Relaxed structures from a DFT study of the bcc Ta(110) / L12 Al3Sc(111) junction

They can include metastable forms and reference structures, such as a clean host or a free molecule. Learned potentials proposed many of the starting structures, and made any amorphous part.

The stack (Al90Sc30Ta115), relaxed in r2SCAN under constraints:
235
Lattice="11.6796 0 0 3.2959 15.0338 0 0 0 35" pbc="T T F"
Ta 1.595 0.327 6.5
Ta 4.785 0.98 6.5
Ta 7.975 1.634 6.5
Ta 11.166 2.288 6.5
Ta 2.676 2.941 6.5
Ta 5.866 3.595 6.5
Ta 9.056 4.249 6.5
Ta 12.247 4.902 6.5
Ta 3.757 5.556 6.5
Ta 6.947 6.21 6.5
Ta 10.137 6.863 6.5
Ta 1.648 7.517 6.5
Ta 4.838 8.171 6.5
Ta 8.028 8.824 6.5
Ta 11.218 9.478 6.5
Ta 2.729 10.131 6.5
Ta 5.919 10.785 6.5
Ta 9.109 11.439 6.5
Ta 12.299 12.092 6.5
Ta 3.81 12.746 6.5
Ta 7 13.4 6.5
Ta 10.19 14.053 6.5
Ta 13.38 14.707 6.5
Ta 0 0 8.853
Ta 3.19 0.654 8.853
Ta 6.38 1.307 8.853
Ta 9.57 1.961 8.853
Ta 1.081 2.615 8.853
Ta 4.271 3.268 8.853
Ta 7.461 3.922 8.853
Ta 10.651 4.575 8.853
Ta 2.162 5.229 8.853
Ta 5.352 5.883 8.853
Ta 8.542 6.536 8.853
Ta 11.732 7.19 8.853
Ta 3.243 7.844 8.853
Ta 6.433 8.497 8.853
Ta 9.623 9.151 8.853
Ta 12.813 9.805 8.853
Ta 4.324 10.458 8.853
Ta 7.514 11.112 8.853
Ta 10.704 11.766 8.853
Ta 13.895 12.419 8.853
Ta 5.405 13.073 8.853
Ta 8.595 13.726 8.853
Ta 11.785 14.38 8.853
Ta 1.59 0.335 11.198
Ta 4.782 0.996 11.221
Ta 7.96 1.629 11.215
Ta 11.141 2.271 11.203
Ta 2.657 2.946 11.193
Ta 5.849 3.604 11.203
Ta 9.029 4.24 11.19
Ta 12.226 4.875 11.198
Ta 3.744 5.553 11.191
Ta 6.938 6.217 11.189
Ta 10.13 6.857 11.181
Ta 1.646 7.504 11.176
Ta 4.844 8.165 11.191
Ta 8.031 8.824 11.179
Ta 11.23 9.471 11.174
Ta 2.752 10.123 11.182
Ta 5.931 10.794 11.185
Ta 9.127 11.438 11.179
Ta 12.318 12.081 11.182
Ta 3.826 12.753 11.179
Ta 7.014 13.411 11.191
Ta 10.194 14.052 11.21
Ta 13.382 14.695 11.21
Ta 10.563 4.538 13.526
Ta 2.09 5.213 13.537
Ta 5.336 5.908 13.533
Ta 8.515 6.544 13.52
Ta 11.72 7.159 13.505
Ta 3.246 7.832 13.516
Ta 6.444 8.517 13.529
Ta 9.655 9.133 13.51
Ta 12.86 9.784 13.505
Ta 4.375 10.466 13.524
Ta 7.579 11.119 13.504
Ta 10.745 11.737 13.505
Ta 13.959 12.391 13.518
Ta 5.487 13.1 13.545
Ta 3.222 0.705 13.565
Ta 6.335 1.329 13.591
Ta 9.498 1.91 13.586
Ta 0.989 2.596 13.578
Ta 4.207 3.326 13.562
Ta 7.405 3.936 13.551
Ta 8.633 13.739 13.57
Ta 11.782 14.332 13.568
Ta 14.951 14.994 13.555
Ta 1.678 0.4 15.68
Ta 12.032 4.838 15.839
Ta 3.62 5.642 15.804
Ta 10.094 6.828 15.847
Ta 13.282 7.521 15.841
Ta 2.878 10.125 15.821
Ta 6.035 10.838 15.813
Ta 9.172 11.341 15.832
Ta 12.433 11.884 15.836
Ta 4.029 12.793 15.83
Ta 2.525 3.076 15.936
Ta 5.789 3.816 15.902
Ta 8.937 4.231 15.896
Ta 6.944 6.315 15.929
Ta 4.882 8.215 15.934
Ta 8.054 8.846 15.88
Ta 11.306 9.4 15.853
Ta 10.245 13.933 15.929
Ta 4.81 1.164 16.026
Ta 7.805 1.583 15.972
Ta 10.908 2.154 15.961
Ta 7.181 13.466 16.007
Ta 13.288 14.486 15.975
Al 1.829 5.24 18.097
Al 3.205 7.72 18.15
Al 4.508 10.216 18.13
Al 12.186 2.854 18.229
Al 11.689 7.646 18.152
Al 5.85 12.619 18.21
Al 2.813 12.709 18.227
Al 6.051 2.589 18.343
Al 8.913 2.654 18.283
Al 7.486 4.98 18.288
Al 8.885 7.602 18.26
Al 6.104 7.705 18.328
Al 10.304 10.248 18.252
Al 8.988 12.709 18.273
Al 11.778 12.764 18.311
Sc 1.321 0.128 18.393
Al 3.256 2.537 18.415
Sc 10.407 5.092 18.392
Sc 4.683 5.175 18.415
Sc 13.173 10.11 18.377
Sc 7.463 10.255 18.401
Al 7.573 14.981 18.444
Sc 7.236 0.162 18.533
Al 10.144 0.308 18.477
Sc 1.63 6.851 20.608
Al 3.111 9.325 20.648
Al 1.548 1.836 20.711
Sc 10.328 1.889 20.741
Al 3.069 4.321 20.678
Al 5.987 4.302 20.746
Al 8.876 4.317 20.711
Al 11.853 4.347 20.706
Al 4.553 6.845 20.702
Sc 7.449 6.806 20.719
Al 10.377 6.841 20.672
Al 6.023 9.333 20.7
Al 8.954 9.319 20.677
Al 11.825 9.329 20.71
Sc 4.558 11.835 20.67
Sc 10.43 11.839 20.733
Al 13.339 11.843 20.699
Al 7.503 11.855 20.725
Al 6.106 14.322 20.732
Al 3.216 14.37 20.739
Sc 4.462 1.774 20.783
Al 7.37 1.844 20.765
Al 9.057 14.308 20.764
Al 12.011 14.361 20.763
Sc 4.559 8.504 23.045
Al 2.915 0.973 23.096
Al 5.857 0.976 23.111
Al 8.784 0.991 23.105
Al 11.699 0.989 23.095
Sc 1.558 3.499 23.053
Al 4.464 3.497 23.1
Sc 7.392 3.496 23.079
Al 10.315 3.507 23.095
Al 3.056 6.006 23.06
Al 5.969 5.995 23.088
Al 8.898 5.998 23.086
Al 11.831 6.008 23.067
Al 7.48 8.502 23.076
Sc 10.396 8.496 23.051
Al 13.321 8.495 23.061
Al 3.144 10.996 23.065
Al 6.062 11.004 23.078
Al 8.981 10.992 23.085
Al 11.911 10.995 23.092
Al 4.672 13.5 23.089
Sc 7.595 13.503 23.077
Al 10.525 13.499 23.103
Sc 13.446 13.506 23.071
Sc 1.44 0.147 25.452
Al 4.36 0.147 25.452
Sc 7.28 0.147 25.452
Al 10.2 0.147 25.452
Al 2.963 2.653 25.452
Al 5.883 2.653 25.452
Al 8.803 2.653 25.452
Al 11.723 2.653 25.452
Al 1.566 5.158 25.452
Sc 4.486 5.158 25.452
Al 7.406 5.158 25.452
Sc 10.325 5.158 25.452
Al 3.088 7.664 25.452
Al 6.008 7.664 25.452
Al 8.928 7.664 25.452
Al 11.848 7.664 25.452
Al 4.611 10.17 25.452
Sc 7.531 10.17 25.452
Al 10.451 10.17 25.452
Sc 13.371 10.17 25.452
Al 3.214 12.675 25.452
Al 6.134 12.675 25.452
Al 9.053 12.675 25.452
Al 11.973 12.675 25.452
Al 1.483 1.818 27.806
Sc 4.403 1.818 27.806
Al 7.323 1.818 27.806
Sc 10.243 1.818 27.806
Al 3.006 4.323 27.806
Al 5.926 4.323 27.806
Al 8.846 4.323 27.806
Al 11.766 4.323 27.806
Sc 1.609 6.829 27.806
Al 4.529 6.829 27.806
Sc 7.448 6.829 27.806
Al 10.368 6.829 27.806
Al 3.131 9.335 27.806
Al 6.051 9.335 27.806
Al 8.971 9.335 27.806
Al 11.891 9.335 27.806
Sc 4.654 11.84 27.806
Al 7.574 11.84 27.806
Sc 10.494 11.84 27.806
Al 13.414 11.84 27.806
Al 3.257 14.346 27.806
Al 6.176 14.346 27.806
Al 9.096 14.346 27.806
Al 12.016 14.346 27.806

The stack (Al90Sc30Ta115), relaxed in r2SCAN under constraints:
235
Lattice="11.6796 0 0 3.2959 15.0338 0 0 0 35" pbc="T T F"
Ta 1.595 0.327 6.5
Ta 4.785 0.98 6.5
Ta 7.975 1.634 6.5
Ta 11.166 2.288 6.5
Ta 2.676 2.941 6.5
Ta 5.866 3.595 6.5
Ta 9.056 4.249 6.5
Ta 12.247 4.902 6.5
Ta 3.757 5.556 6.5
Ta 6.947 6.21 6.5
Ta 10.137 6.863 6.5
Ta 1.648 7.517 6.5
Ta 4.838 8.171 6.5
Ta 8.028 8.824 6.5
Ta 11.218 9.478 6.5
Ta 2.729 10.131 6.5
Ta 5.919 10.785 6.5
Ta 9.109 11.439 6.5
Ta 12.299 12.092 6.5
Ta 3.81 12.746 6.5
Ta 7 13.4 6.5
Ta 10.19 14.053 6.5
Ta 13.38 14.707 6.5
Ta 0 0 8.853
Ta 3.19 0.654 8.853
Ta 6.38 1.307 8.853
Ta 9.57 1.961 8.853
Ta 1.081 2.615 8.853
Ta 4.271 3.268 8.853
Ta 7.461 3.922 8.853
Ta 10.651 4.575 8.853
Ta 2.162 5.229 8.853
Ta 5.352 5.883 8.853
Ta 8.542 6.536 8.853
Ta 11.732 7.19 8.853
Ta 3.243 7.844 8.853
Ta 6.433 8.497 8.853
Ta 9.623 9.151 8.853
Ta 12.813 9.805 8.853
Ta 4.324 10.458 8.853
Ta 7.514 11.112 8.853
Ta 10.704 11.766 8.853
Ta 13.895 12.419 8.853
Ta 5.405 13.073 8.853
Ta 8.595 13.726 8.853
Ta 11.785 14.38 8.853
Ta 1.609 0.325 11.195
Ta 4.797 0.981 11.187
Ta 7.995 1.647 11.181
Ta 11.182 2.308 11.182
Ta 2.685 2.944 11.206
Ta 5.863 3.592 11.205
Ta 9.054 4.256 11.197
Ta 12.246 4.923 11.209
Ta 3.744 5.568 11.209
Ta 6.923 6.204 11.187
Ta 10.111 6.862 11.18
Ta 13.31 7.537 11.189
Ta 4.823 8.186 11.2
Ta 7.995 8.83 11.184
Ta 11.192 9.474 11.18
Ta 2.72 10.141 11.191
Ta 5.907 10.806 11.199
Ta 9.098 11.451 11.181
Ta 12.3 12.094 11.176
Ta 3.813 12.744 11.198
Ta 7.003 13.407 11.191
Ta 10.206 14.072 11.189
Ta 13.405 14.713 11.186
Ta 0.048 0.02 13.546
Ta 3.252 0.629 13.542
Ta 6.434 1.317 13.524
Ta 9.644 2.005 13.512
Ta 1.164 2.643 13.538
Ta 8.455 6.519 13.517
Ta 11.668 7.213 13.525
Ta 3.176 7.905 13.543
Ta 6.359 8.509 13.55
Ta 9.534 9.15 13.513
Ta 12.736 9.829 13.531
Ta 7.473 11.129 13.529
Ta 10.687 11.775 13.482
Ta 13.904 12.427 13.521
Ta 8.649 13.73 13.543
Ta 11.849 14.409 13.523
Ta 4.258 3.257 13.569
Ta 7.458 3.92 13.565
Ta 10.657 4.61 13.564
Ta 2.164 5.279 13.586
Ta 5.263 5.883 13.554
Ta 4.309 10.484 13.556
Ta 5.406 13.085 13.554
Ta 8.196 1.66 15.8
Ta 11.411 2.467 15.828
Ta 5.803 3.401 15.836
Ta 9.9 6.867 15.783
Ta 10.99 9.493 15.831
Ta 9.068 11.409 15.824
Ta 12.26 12.128 15.793
Ta 1.659 0.276 15.859
Ta 4.872 0.813 15.895
Ta 12.326 5.151 15.888
Ta 6.683 6.064 15.88
Ta 13.237 7.762 15.904
Ta 4.751 8.274 15.888
Ta 7.856 8.774 15.864
Ta 2.64 10.243 15.881
Ta 7.069 13.37 15.898
Ta 10.363 14.067 15.859
Ta 13.497 14.766 15.864
Ta 2.729 2.906 16.038
Ta 9.077 4.272 15.952
Ta 3.703 5.624 16.011
Ta 5.895 10.823 15.988
Ta 3.822 12.778 15.986
Al 10.118 1.723 18.106
Al 8.014 6.724 18.129
Al 12.384 9.47 18.139
Al 10.648 11.814 18.101
Al 7.038 1.598 18.19
Al 1.385 1.825 18.241
Al 11.011 7.027 18.21
Al 6.33 9.146 18.237
Al 7.656 11.743 18.236
Al 13.715 11.917 18.194
Al 8.977 14.2 18.201
Al 3.347 14.433 18.215
Al 1.987 6.68 18.339
Al 4.951 6.79 18.29
Al 4.31 1.903 18.363
Al 3.065 4.254 18.431
Sc 3.482 9.246 18.446
Sc 9.29 9.317 18.373
Al 4.794 11.844 18.406
Sc 12.032 14.291 18.394
Sc 6.087 4.298 18.475
Sc 11.704 4.255 18.46
Sc 6.181 14.389 18.45
Al 8.862 4.077 18.645
Sc 12.113 11.012 20.64
Sc 5.883 0.932 20.716
Al 8.816 0.985 20.672
Sc 11.746 0.966 20.697
Al 1.616 3.457 20.738
Al 6.174 5.983 20.742
Sc 9.119 5.997 20.729
Al 12.02 6.009 20.71
Al 4.809 8.441 20.744
Al 7.708 8.457 20.668
Al 10.644 8.505 20.721
Al 13.535 8.478 20.698
Sc 6.252 10.948 20.711
Al 3.352 10.984 20.722
Al 9.182 11 20.671
Al 4.8 13.487 20.746
Al 7.725 13.454 20.679
Al 10.623 13.472 20.699
Al 13.594 13.49 20.682
Al 2.986 0.975 20.755
Al 4.562 3.461 20.755
Al 7.432 3.46 20.825
Al 10.403 3.469 20.816
Sc 3.262 5.97 20.763
Al 1.554 0.126 23.101
Al 4.47 0.114 23.089
Al 7.399 0.11 23.087
Al 10.313 0.115 23.075
Sc 3.09 2.635 23.083
Al 6.005 2.612 23.119
Sc 8.93 2.616 23.09
Al 11.85 2.621 23.11
Al 1.713 5.138 23.097
Al 4.654 5.138 23.106
Al 7.568 5.138 23.107
Al 10.483 5.148 23.11
Sc 6.198 7.648 23.071
Al 3.263 7.654 23.104
Al 9.111 7.657 23.09
Sc 12.03 7.657 23.061
Al 4.77 10.145 23.093
Al 7.703 10.144 23.077
Al 10.619 10.161 23.079
Al 13.527 10.158 23.075
Al 6.27 12.649 23.088
Sc 3.348 12.653 23.069
Sc 9.184 12.651 23.051
Al 12.109 12.653 23.071
Al 1.627 1.803 25.459
Al 4.547 1.803 25.459
Al 7.467 1.803 25.459
Al 10.387 1.803 25.459
Al 3.15 4.309 25.459
Sc 6.07 4.309 25.459
Al 8.99 4.309 25.459
Sc 11.91 4.309 25.459
Al 1.753 6.815 25.459
Al 4.673 6.815 25.459
Al 7.592 6.815 25.459
Al 10.512 6.815 25.459
Sc 3.275 9.32 25.459
Al 6.195 9.32 25.459
Sc 9.115 9.32 25.459
Al 12.035 9.32 25.459
Al 4.798 11.826 25.459
Al 7.718 11.826 25.459
Al 10.638 11.826 25.459
Al 13.558 11.826 25.459
Al 3.401 14.331 25.459
Sc 6.321 14.331 25.459
Al 9.24 14.331 25.459
Sc 12.16 14.331 25.459
Al 3.068 0.968 27.813
Sc 5.987 0.968 27.813
Al 8.907 0.968 27.813
Sc 11.827 0.968 27.813
Al 1.67 3.474 27.813
Al 4.59 3.474 27.813
Al 7.51 3.474 27.813
Al 10.43 3.474 27.813
Sc 3.193 5.98 27.813
Al 6.113 5.98 27.813
Sc 9.033 5.98 27.813
Al 11.953 5.98 27.813
Al 4.715 8.485 27.813
Al 7.635 8.485 27.813
Al 10.555 8.485 27.813
Al 13.475 8.485 27.813
Al 3.318 10.991 27.813
Sc 6.238 10.991 27.813
Al 9.158 10.991 27.813
Sc 12.078 10.991 27.813
Al 4.841 13.496 27.813
Al 7.761 13.496 27.813
Al 10.681 13.496 27.813
Al 13.601 13.496 27.813

The stack (Al90Sc30Ta115), relaxed in r2SCAN under constraints:
235
Lattice="11.6796 0 0 3.2959 15.0338 0 0 0 35" pbc="T T F"
Ta 1.595 0.327 6.5
Ta 4.785 0.98 6.5
Ta 7.975 1.634 6.5
Ta 11.166 2.288 6.5
Ta 2.676 2.941 6.5
Ta 5.866 3.595 6.5
Ta 9.056 4.249 6.5
Ta 12.247 4.902 6.5
Ta 3.757 5.556 6.5
Ta 6.947 6.21 6.5
Ta 10.137 6.863 6.5
Ta 1.648 7.517 6.5
Ta 4.838 8.171 6.5
Ta 8.028 8.824 6.5
Ta 11.218 9.478 6.5
Ta 2.729 10.131 6.5
Ta 5.919 10.785 6.5
Ta 9.109 11.439 6.5
Ta 12.299 12.092 6.5
Ta 3.81 12.746 6.5
Ta 7 13.4 6.5
Ta 10.19 14.053 6.5
Ta 13.38 14.707 6.5
Ta 0 0 8.853
Ta 3.19 0.654 8.853
Ta 6.38 1.307 8.853
Ta 9.57 1.961 8.853
Ta 1.081 2.615 8.853
Ta 4.271 3.268 8.853
Ta 7.461 3.922 8.853
Ta 10.651 4.575 8.853
Ta 2.162 5.229 8.853
Ta 5.352 5.883 8.853
Ta 8.542 6.536 8.853
Ta 11.732 7.19 8.853
Ta 3.243 7.844 8.853
Ta 6.433 8.497 8.853
Ta 9.623 9.151 8.853
Ta 12.813 9.805 8.853
Ta 4.324 10.458 8.853
Ta 7.514 11.112 8.853
Ta 10.704 11.766 8.853
Ta 13.895 12.419 8.853
Ta 5.405 13.073 8.853
Ta 8.595 13.726 8.853
Ta 11.785 14.38 8.853
Ta 1.591 0.335 11.202
Ta 4.779 0.992 11.218
Ta 7.956 1.621 11.207
Ta 11.138 2.268 11.199
Ta 2.655 2.947 11.194
Ta 5.848 3.601 11.206
Ta 9.023 4.235 11.19
Ta 12.219 4.873 11.194
Ta 3.743 5.55 11.192
Ta 6.935 6.215 11.195
Ta 10.125 6.855 11.18
Ta 1.644 7.499 11.176
Ta 4.842 8.158 11.195
Ta 8.027 8.819 11.183
Ta 11.228 9.47 11.175
Ta 2.752 10.118 11.182
Ta 5.93 10.783 11.187
Ta 9.121 11.432 11.179
Ta 12.316 12.079 11.173
Ta 3.828 12.75 11.176
Ta 7.011 13.404 11.194
Ta 10.19 14.045 11.207
Ta 13.381 14.693 11.202
Ta 10.549 4.529 13.525
Ta 2.075 5.208 13.535
Ta 5.333 5.898 13.547
Ta 8.5 6.534 13.527
Ta 11.708 7.152 13.494
Ta 3.242 7.821 13.517
Ta 6.435 8.503 13.542
Ta 9.656 9.126 13.52
Ta 12.861 9.783 13.504
Ta 4.368 10.456 13.53
Ta 7.573 11.095 13.513
Ta 10.741 11.736 13.497
Ta 13.961 12.402 13.5
Ta 5.489 13.09 13.539
Ta 3.214 0.694 13.575
Ta 6.317 1.307 13.58
Ta 9.485 1.897 13.572
Ta 0.987 2.595 13.571
Ta 4.2 3.321 13.564
Ta 7.389 3.921 13.557
Ta 8.613 13.717 13.569
Ta 11.776 14.325 13.557
Ta 14.966 15.002 13.554
Ta 1.695 0.444 15.741
Ta 11.993 4.833 15.836
Ta 3.623 5.651 15.826
Ta 10.07 6.808 15.835
Ta 13.258 7.512 15.817
Ta 11.329 9.41 15.849
Ta 2.853 10.126 15.835
Ta 6.005 10.801 15.825
Ta 9.175 11.297 15.848
Ta 12.461 11.926 15.793
Ta 4.041 12.824 15.814
Ta 10.88 2.151 15.922
Ta 2.545 3.121 15.934
Ta 5.78 3.776 15.908
Ta 8.895 4.188 15.897
Ta 8.063 8.826 15.896
Ta 10.204 13.864 15.903
Ta 13.321 14.513 15.937
Ta 4.787 1.111 16.022
Ta 7.767 1.506 15.957
Ta 6.936 6.292 15.968
Ta 4.867 8.212 15.961
Ta 7.139 13.42 16.024
Al 1.772 5.133 18.094
Al 11.631 7.496 18.122
Al 4.431 10.101 18.149
Al 14.379 12.527 18.141
Al 12.118 2.736 18.224
Al 3.135 7.593 18.154
Al 10.138 9.996 18.245
Al 5.78 12.504 18.22
Al 5.977 2.456 18.331
Al 8.872 2.514 18.262
Al 7.391 4.832 18.287
Al 8.773 7.437 18.261
Al 11.607 12.526 18.278
Al 8.834 12.578 18.302
Al 3.134 2.363 18.408
Sc 4.583 4.99 18.433
Sc 10.329 4.966 18.39
Al 5.965 7.543 18.38
Sc 13.076 9.963 18.372
Sc 7.329 10.095 18.42
Al 7.456 14.876 18.435
Sc 4.454 14.992 18.402
Sc 7.134 0.008 18.514
Al 10.004 0.114 18.517
Sc 1.528 6.698 20.609
Al 1.437 1.684 20.706
Sc 10.219 1.731 20.748
Al 2.957 4.163 20.685
Al 8.776 4.16 20.703
Al 11.742 4.196 20.716
Sc 7.341 6.642 20.727
Al 4.447 6.683 20.712
Al 10.272 6.686 20.673
Al 3.003 9.175 20.653
Al 5.907 9.178 20.718
Al 8.834 9.152 20.679
Al 11.715 9.165 20.702
Sc 4.448 11.686 20.667
Al 7.388 11.698 20.735
Sc 10.305 11.67 20.724
Al 13.222 11.69 20.68
Al 5.994 14.168 20.726
Sc 4.356 1.626 20.782
Al 7.263 1.681 20.76
Al 5.884 4.138 20.752
Al 8.947 14.157 20.758
Al 11.885 14.197 20.764
Al 14.774 14.207 20.75
Al 2.802 0.813 23.095
Al 5.744 0.815 23.11
Al 8.667 0.825 23.105
Al 11.581 0.827 23.1
Sc 1.444 3.337 23.055
Al 4.351 3.335 23.103
Sc 7.282 3.332 23.079
Al 10.203 3.345 23.097
Al 2.942 5.843 23.063
Al 5.856 5.831 23.092
Al 8.788 5.834 23.086
Al 11.717 5.848 23.071
Sc 4.443 8.342 23.052
Al 7.364 8.339 23.081
Sc 10.28 8.335 23.05
Al 13.206 8.334 23.06
Al 3.028 10.836 23.064
Al 5.944 10.844 23.082
Al 8.864 10.831 23.084
Al 11.794 10.831 23.086
Al 4.556 13.338 23.089
Sc 7.48 13.344 23.077
Al 10.407 13.336 23.102
Sc 13.327 13.341 23.07
Al 2.844 2.487 25.453
Al 5.764 2.487 25.453
Al 8.684 2.487 25.453
Al 11.603 2.487 25.453
Al 1.446 4.992 25.453
Sc 4.366 4.992 25.453
Al 7.286 4.992 25.453
Sc 10.206 4.992 25.453
Al 2.969 7.498 25.453
Al 5.889 7.498 25.453
Al 8.809 7.498 25.453
Al 11.729 7.498 25.453
Al 4.492 10.003 25.453
Sc 7.412 10.003 25.453
Al 10.332 10.003 25.453
Sc 13.251 10.003 25.453
Al 3.094 12.509 25.453
Al 6.014 12.509 25.453
Al 8.934 12.509 25.453
Al 11.854 12.509 25.453
Sc 4.617 15.015 25.453
Al 7.537 15.015 25.453
Sc 10.457 15.015 25.453
Al 13.377 15.015 25.453
Al 1.364 1.652 27.807
Sc 4.284 1.652 27.807
Al 7.204 1.652 27.807
Sc 10.124 1.652 27.807
Al 2.887 4.157 27.807
Al 5.807 4.157 27.807
Al 8.726 4.157 27.807
Al 11.646 4.157 27.807
Sc 1.489 6.663 27.807
Al 4.409 6.663 27.807
Sc 7.329 6.663 27.807
Al 10.249 6.663 27.807
Al 3.012 9.169 27.807
Al 5.932 9.169 27.807
Al 8.852 9.169 27.807
Al 11.772 9.169 27.807
Sc 4.535 11.674 27.807
Al 7.455 11.674 27.807
Sc 10.374 11.674 27.807
Al 13.294 11.674 27.807
Al 3.137 14.18 27.807
Al 6.057 14.18 27.807
Al 8.977 14.18 27.807
Al 11.897 14.18 27.807
